Relaxed structures: Si0.34375Ge0.65625/Si0.875Ge0.125 on Si0.75Ge0.25(110)

Each layer is strained to the substrate's lattice, and an alloy is one quasirandom cell.

A superlattice of the two layers (Ge50Si78), relaxed in r2SCAN:
128
Lattice="7.7584 0 0 0 10.972 0 0 0 31.2487" pbc="T T T"
Ge 7.752 0.024 0.948
Ge 3.887 0.044 0.972
Si 1.948 4.131 0.97
Ge 5.811 4.11 0.986
Si 0.018 5.462 1.006
Si 3.861 5.503 0.982
Ge 1.947 9.578 0.959
Ge 5.812 9.571 1.027
Ge 7.736 1.389 2.949
Si 3.902 6.836 2.929
Ge 3.9 1.399 2.988
Ge 1.934 2.802 2.954
Si 5.823 2.774 2.97
Ge 7.735 6.811 2.99
Ge 1.964 8.209 2.964
Si 5.797 8.198 2.976
Ge 7.744 0.007 4.946
Ge 3.896 5.52 4.924
Ge 3.895 0.027 4.999
Ge 5.842 4.087 4.965
Ge 1.915 4.151 4.969
Si 7.739 5.511 5.003
Ge 5.814 9.523 4.972
Ge 1.945 9.586 4.961
Ge 7.732 1.391 6.947
Ge 1.908 8.198 6.949
Si 3.906 1.395 6.954
Ge 1.968 2.776 6.975
Si 5.793 2.754 6.951
Ge 3.906 6.836 6.97
Si 7.73 6.816 6.959
Si 5.846 8.193 6.96
Ge 3.898 0.027 8.906
Ge 7.741 0.006 8.934
Ge 5.816 4.109 8.928
Si 1.942 4.167 8.923
Si 0.008 5.486 8.904
Si 3.87 5.492 8.948
Ge 5.818 9.534 8.93
Ge 1.941 9.593 8.929
Ge 3.905 1.401 10.917
Ge 7.731 1.395 10.912
Ge 1.932 2.804 10.883
Si 5.825 2.78 10.916
Si 3.906 6.832 10.88
Ge 7.731 6.81 10.909
Ge 1.966 8.202 10.915
Si 5.796 8.193 10.904
Ge 3.897 0.033 12.933
Ge 7.742 0.007 12.901
Ge 1.917 4.145 12.907
Ge 5.84 4.082 12.917
Ge 3.897 5.523 12.877
Si 7.739 5.512 12.928
Ge 5.813 9.526 12.894
Ge 1.947 9.588 12.907
Si 3.907 1.368 14.915
Ge 7.731 1.359 14.924
Si 5.796 2.748 14.912
Ge 1.965 2.753 14.903
Si 7.729 6.83 14.879
Ge 3.907 6.853 14.916
Ge 1.907 8.226 14.915
Si 5.849 8.226 14.903
Si 1.938 4.141 16.846
Si 5.819 4.113 16.828
Si 7.747 5.477 16.809
Si 5.823 9.594 16.815
Si 3.89 10.956 16.819
Si 3.888 5.461 16.861
Si 1.937 9.62 16.853
Si 7.75 10.947 16.87
Si 3.887 1.377 18.722
Si 1.94 2.713 18.71
Si 5.817 2.741 18.74
Si 7.749 6.863 18.72
Si 1.942 8.202 18.726
Si 5.817 8.231 18.733
Si 7.75 1.381 18.752
Si 3.889 6.863 18.751
Si 7.738 5.474 20.622
Si 5.815 9.636 20.629
Si 3.899 0.033 20.651
Si 7.739 0.023 20.671
Ge 1.944 4.101 20.655
Si 5.814 4.114 20.661
Si 3.898 5.495 20.669
Ge 1.944 9.61 20.663
Si 3.887 1.377 22.59
Si 7.751 1.376 22.599
Si 1.939 2.72 22.614
Si 5.82 2.747 22.591
Ge 0.018 6.837 22.584
Si 3.861 6.839 22.599
Si 1.964 8.224 22.61
Ge 5.792 8.253 22.582
Si 3.881 0 24.51
Si 1.943 4.106 24.52
Si 5.815 4.113 24.512
Si 3.88 5.474 24.52
Si 7.757 5.454 24.536
Si 1.944 9.606 24.509
Si 5.816 9.628 24.532
Si -0.001 10.966 24.51
Si 3.883 1.376 26.418
Si 7.754 1.376 26.418
Si 1.943 2.709 26.407
Si 5.815 2.737 26.422
Si 3.886 6.867 26.428
Si 7.752 6.865 26.425
Si 1.94 8.209 26.403
Si 5.818 8.238 26.429
Si 3.897 0.027 28.343
Si 7.741 0.024 28.345
Ge 1.942 4.108 28.341
Si 5.815 4.12 28.336
Si 3.897 5.493 28.344
Si 7.739 5.475 28.324
Ge 1.943 9.609 28.345
Si 5.817 9.634 28.333
Si 3.886 1.405 30.255
Si 7.752 1.407 30.25
Si 1.942 2.742 30.307
Si 5.817 2.752 30.255
Ge 0.02 6.825 30.291
Si 3.86 6.825 30.28
Si 1.966 8.198 30.271
Ge 5.791 8.22 30.264
